Relaxed structures from a DFT study of CH3CH2CH2C adsorbed on Al/Ir-terminated IrAl(110)

They can include metastable forms and reference structures, such as a clean host or a free molecule. Learned potentials proposed many of the starting structures, and made any amorphous part.

A slab (Al32C4H7Ir32), relaxed in rev-vdW-DF2 with the first 32 atoms held:
75
Lattice="10.4141 0 0 -3.4714 9.8185 0 0 0 25" pbc="T T F"
Ir 0.868 1.227 6
Al 3.471 1.227 6
Ir 6.075 1.227 6
Al 8.678 1.227 6
Al 0 3.682 6
Ir 2.603 3.682 6
Al 5.207 3.682 6
Ir 7.81 3.682 6
Ir -0.868 6.136 6
Al 1.736 6.136 6
Ir 4.339 6.136 6
Al 6.943 6.136 6
Al -1.736 8.591 6
Ir 0.868 8.591 6
Al 3.471 8.591 6
Ir 6.075 8.591 6
Al 0 0 8.126
Ir 2.603 0 8.126
Al 5.207 0 8.126
Ir 7.81 0 8.126
Ir -0.868 2.455 8.126
Al 1.736 2.455 8.126
Ir 4.339 2.455 8.126
Al 6.943 2.455 8.126
Al -1.736 4.909 8.126
Ir 0.868 4.909 8.126
Al 3.471 4.909 8.126
Ir 6.075 4.909 8.126
Ir -2.603 7.364 8.126
Al 0 7.364 8.126
Ir 2.603 7.364 8.126
Al 5.207 7.364 8.126
Ir 0.872 1.224 10.203
Ir 6.046 1.238 10.219
Ir 2.623 3.658 10.219
Ir 7.789 3.707 10.219
Ir -0.872 6.14 10.203
Ir 4.37 6.125 10.219
Ir 0.863 8.594 10.203
Ir 6.08 8.589 10.203
Al 3.459 1.21 10.259
Al 8.682 1.225 10.278
Al 0 3.682 10.259
Al 5.205 3.679 10.284
Al 1.733 6.139 10.278
Al 6.956 6.155 10.26
Al -1.735 8.591 10.28
Al 3.471 8.591 10.259
Ir 2.621 0.024 12.286
Ir -0.836 2.471 12.275
Ir 0.836 4.894 12.275
Ir 7.797 7.344 12.288
Ir 2.608 7.398 12.275
Ir 4.336 9.783 12.275
Ir 4.394 2.532 12.426
Ir 6.015 4.824 12.42
Al 5.212 0.022 12.546
Al 10.408 0.006 12.505
Al 7.054 2.373 12.461
Al 1.756 2.467 12.547
Al 8.659 4.899 12.539
Al 3.359 4.987 12.46
Al 5.205 7.341 12.539
Al 0.008 7.36 12.505
C 5.217 3.685 13.816
C 5.214 3.682 15.299
H 5.539 2.675 15.631
H 4.155 3.751 15.623
H 5.709 5.755 15.633
H 7.098 4.674 15.651
C 6.051 4.768 15.985
C 5.964 4.68 17.506
H 6.332 3.709 17.871
H 4.926 4.796 17.853
H 6.567 5.466 17.981

A slab (Al32C4H7Ir32), relaxed in rev-vdW-DF2 with the first 32 atoms held:
75
Lattice="10.4141 0 0 -3.4714 9.8185 0 0 0 25" pbc="T T F"
Ir 0.868 1.227 6
Al 3.471 1.227 6
Ir 6.075 1.227 6
Al 8.678 1.227 6
Al 0 3.682 6
Ir 2.603 3.682 6
Al 5.207 3.682 6
Ir 7.81 3.682 6
Ir -0.868 6.136 6
Al 1.736 6.136 6
Ir 4.339 6.136 6
Al 6.943 6.136 6
Al -1.736 8.591 6
Ir 0.868 8.591 6
Al 3.471 8.591 6
Ir 6.075 8.591 6
Al 0 0 8.126
Ir 2.603 0 8.126
Al 5.207 0 8.126
Ir 7.81 0 8.126
Ir -0.868 2.455 8.126
Al 1.736 2.455 8.126
Ir 4.339 2.455 8.126
Al 6.943 2.455 8.126
Al -1.736 4.909 8.126
Ir 0.868 4.909 8.126
Al 3.471 4.909 8.126
Ir 6.075 4.909 8.126
Ir -2.603 7.364 8.126
Al 0 7.364 8.126
Ir 2.603 7.364 8.126
Al 5.207 7.364 8.126
Ir 0.872 1.223 10.203
Ir 6.045 1.238 10.218
Ir 2.626 3.657 10.219
Ir 7.792 3.706 10.218
Ir -0.872 6.14 10.203
Ir 4.369 6.125 10.22
Ir 0.863 8.594 10.203
Ir 6.08 8.588 10.203
Al 3.459 1.208 10.259
Al 8.682 1.224 10.278
Al 0.001 3.682 10.259
Al 5.209 3.684 10.284
Al 1.733 6.138 10.279
Al 6.955 6.153 10.259
Al -1.736 8.59 10.28
Al 3.471 8.591 10.259
Ir 2.618 0.021 12.287
Ir -0.836 2.47 12.275
Ir 0.837 4.893 12.276
Ir 7.793 7.339 12.287
Ir 2.607 7.399 12.276
Ir 4.335 9.784 12.275
Ir 4.398 2.536 12.419
Ir 6.019 4.83 12.428
Al 5.211 0.024 12.542
Al 10.406 0.004 12.506
Al 7.055 2.376 12.456
Al 1.754 2.464 12.538
Al 8.658 4.897 12.548
Al 3.36 4.989 12.465
Al 5.203 7.343 12.546
Al 0.006 7.358 12.505
C 5.207 3.675 13.815
C 5.236 3.648 15.297
H 3.9 1.974 15.56
H 6.159 3.094 15.573
H 3.115 3.548 15.691
H 5.388 4.675 15.678
C 4.024 2.989 15.971
C 4.171 2.945 17.49
H 5.055 2.361 17.786
H 4.282 3.956 17.911
H 3.29 2.482 17.956

A slab (Al32C4H7Ir32), relaxed in rev-vdW-DF2 with the first 32 atoms held:
75
Lattice="10.4141 0 0 -3.4714 9.8185 0 0 0 25" pbc="T T F"
Ir 0.868 1.227 6
Al 3.471 1.227 6
Ir 6.075 1.227 6
Al 8.678 1.227 6
Al 0 3.682 6
Ir 2.603 3.682 6
Al 5.207 3.682 6
Ir 7.81 3.682 6
Ir -0.868 6.136 6
Al 1.736 6.136 6
Ir 4.339 6.136 6
Al 6.943 6.136 6
Al -1.736 8.591 6
Ir 0.868 8.591 6
Al 3.471 8.591 6
Ir 6.075 8.591 6
Al 0 0 8.126
Ir 2.603 0 8.126
Al 5.207 0 8.126
Ir 7.81 0 8.126
Ir -0.868 2.455 8.126
Al 1.736 2.455 8.126
Ir 4.339 2.455 8.126
Al 6.943 2.455 8.126
Al -1.736 4.909 8.126
Ir 0.868 4.909 8.126
Al 3.471 4.909 8.126
Ir 6.075 4.909 8.126
Ir -2.603 7.364 8.126
Al 0 7.364 8.126
Ir 2.603 7.364 8.126
Al 5.207 7.364 8.126
Ir 0.864 1.23 10.203
Ir 6.08 1.225 10.203
Ir 2.575 3.693 10.22
Ir 7.816 3.678 10.203
Ir -0.849 6.112 10.218
Ir 4.317 6.161 10.219
Ir 0.899 8.58 10.217
Ir 6.071 8.595 10.203
Al 3.472 1.227 10.259
Al 8.679 1.228 10.28
Al -0.012 3.665 10.259
Al 5.211 3.68 10.279
Al 1.733 6.135 10.284
Al 6.942 6.136 10.259
Al -1.738 8.594 10.278
Al 3.485 8.61 10.259
Ir 2.609 0.033 12.274
Ir 4.337 2.418 12.276
Ir -0.85 2.479 12.287
Ir 6.108 4.925 12.276
Ir 7.781 7.349 12.274
Ir 4.326 9.798 12.287
Ir 0.925 4.989 12.429
Ir 2.545 7.282 12.417
Al 1.741 2.474 12.545
Al 6.938 2.46 12.505
Al 3.586 4.827 12.462
Al -1.713 4.922 12.549
Al -0.11 7.441 12.459
Al 5.191 7.355 12.536
Al -3.463 9.814 12.506
Al 1.733 9.793 12.542
C 1.773 6.121 13.815
C 1.78 6.127 15.298
H 3.895 6.393 15.64
H 0.821 6.597 15.606
H 2.981 7.899 15.569
H 1.719 5.085 15.664
C 2.951 6.868 15.957
C 2.845 6.866 17.479
H 1.918 7.356 17.814
H 2.844 5.84 17.879
H 3.689 7.402 17.934

A slab (Al32C4H7Ir32), relaxed in rev-vdW-DF2 with the first 32 atoms held:
75
Lattice="10.4141 0 0 -3.4714 9.8185 0 0 0 25" pbc="T T F"
Ir 0.868 1.227 6
Al 3.471 1.227 6
Ir 6.075 1.227 6
Al 8.678 1.227 6
Al 0 3.682 6
Ir 2.603 3.682 6
Al 5.207 3.682 6
Ir 7.81 3.682 6
Ir -0.868 6.136 6
Al 1.736 6.136 6
Ir 4.339 6.136 6
Al 6.943 6.136 6
Al -1.736 8.591 6
Ir 0.868 8.591 6
Al 3.471 8.591 6
Ir 6.075 8.591 6
Al 0 0 8.126
Ir 2.603 0 8.126
Al 5.207 0 8.126
Ir 7.81 0 8.126
Ir -0.868 2.455 8.126
Al 1.736 2.455 8.126
Ir 4.339 2.455 8.126
Al 6.943 2.455 8.126
Al -1.736 4.909 8.126
Ir 0.868 4.909 8.126
Al 3.471 4.909 8.126
Ir 6.075 4.909 8.126
Ir -2.603 7.364 8.126
Al 0 7.364 8.126
Ir 2.603 7.364 8.126
Al 5.207 7.364 8.126
Ir 0.889 1.202 10.218
Ir 6.055 1.252 10.219
Ir 2.633 3.671 10.218
Ir 7.806 3.685 10.203
Ir -0.874 6.139 10.203
Ir 4.344 6.133 10.203
Ir 0.837 8.603 10.219
Ir 6.079 8.587 10.203
Al 3.474 1.229 10.286
Al 8.679 1.227 10.258
Al -0.005 3.684 10.278
Al 5.218 3.699 10.26
Al 1.736 6.137 10.258
Al 6.942 6.136 10.28
Al -1.749 8.574 10.262
Al 3.474 8.589 10.278
Ir 7.842 0.015 12.275
Ir 9.514 2.438 12.274
Ir 0.872 4.945 12.274
Ir 6.058 4.885 12.288
Ir 2.597 7.33 12.274
Ir -2.591 7.383 12.289
Ir 2.662 0.085 12.425
Ir 4.284 2.375 12.431
Al 1.622 2.535 12.449
Al 0.021 0.011 12.542
Al 6.924 2.443 12.549
Al -1.729 4.902 12.506
Al 3.467 4.887 12.548
Al 0 7.385 12.533
Al 5.198 7.367 12.505
Al 1.847 9.744 12.46
C 3.432 1.251 13.823
H 1.173 8.651 15.193
C 3.324 1.347 15.301
H 2.498 2.069 15.476
H -1.255 9.328 15.539
H 4.229 1.84 15.702
C 3.034 0.04 16.055
C 0.789 8.959 16.179
H 0.554 8.04 16.735
H 1.608 9.473 16.705
H 2.664 0.303 17.06

A slab (Al32C4H7Ir32), relaxed in rev-vdW-DF2 with the first 32 atoms held:
75
Lattice="10.4141 0 0 -3.4714 9.8185 0 0 0 25" pbc="T T F"
Ir 0.868 1.227 6
Al 3.471 1.227 6
Ir 6.075 1.227 6
Al 8.678 1.227 6
Al 0 3.682 6
Ir 2.603 3.682 6
Al 5.207 3.682 6
Ir 7.81 3.682 6
Ir -0.868 6.136 6
Al 1.736 6.136 6
Ir 4.339 6.136 6
Al 6.943 6.136 6
Al -1.736 8.591 6
Ir 0.868 8.591 6
Al 3.471 8.591 6
Ir 6.075 8.591 6
Al 0 0 8.126
Ir 2.603 0 8.126
Al 5.207 0 8.126
Ir 7.81 0 8.126
Ir -0.868 2.455 8.126
Al 1.736 2.455 8.126
Ir 4.339 2.455 8.126
Al 6.943 2.455 8.126
Al -1.736 4.909 8.126
Ir 0.868 4.909 8.126
Al 3.471 4.909 8.126
Ir 6.075 4.909 8.126
Ir -2.603 7.364 8.126
Al 0 7.364 8.126
Ir 2.603 7.364 8.126
Al 5.207 7.364 8.126
Ir 0.897 1.218 10.218
Ir 6.071 1.23 10.203
Ir 2.608 3.679 10.203
Ir 7.806 3.684 10.203
Ir -0.899 6.149 10.219
Ir 4.343 6.133 10.203
Ir 0.847 8.615 10.22
Ir 6.095 8.566 10.218
Al 3.483 1.244 10.259
Al 8.675 1.229 10.278
Al 0 3.683 10.259
Al 5.207 3.681 10.28
Al 1.739 6.134 10.279
Al 6.929 6.118 10.259
Al -1.735 8.594 10.284
Al 3.471 8.591 10.259
Ir 4.322 2.43 12.287
Ir -0.864 2.489 12.275
Ir 0.863 4.874 12.276
Ir 6.09 4.929 12.287
Ir 2.636 7.379 12.276
Ir 4.309 9.803 12.275
Ir -2.545 7.448 12.419
Ir -0.923 9.74 12.427
Al 10.304 0.079 12.458
Al 1.731 2.43 12.548
Al 6.949 2.449 12.506
Al -1.733 4.93 12.538
Al 3.464 4.912 12.505
Al 0.114 7.285 12.463
Al 5.229 7.375 12.541
Al 1.718 9.807 12.545
C -1.724 8.576 13.815
C -1.734 8.583 15.298
H 7.305 6.945 15.592
H -2.447 9.382 15.597
H -1.411 6.48 15.662
H -0.748 8.931 15.66
C -2.125 7.261 15.973
C -2.146 7.383 17.494
H 7.534 8.135 17.823
H -1.162 7.682 17.886
H 7.999 6.425 17.962
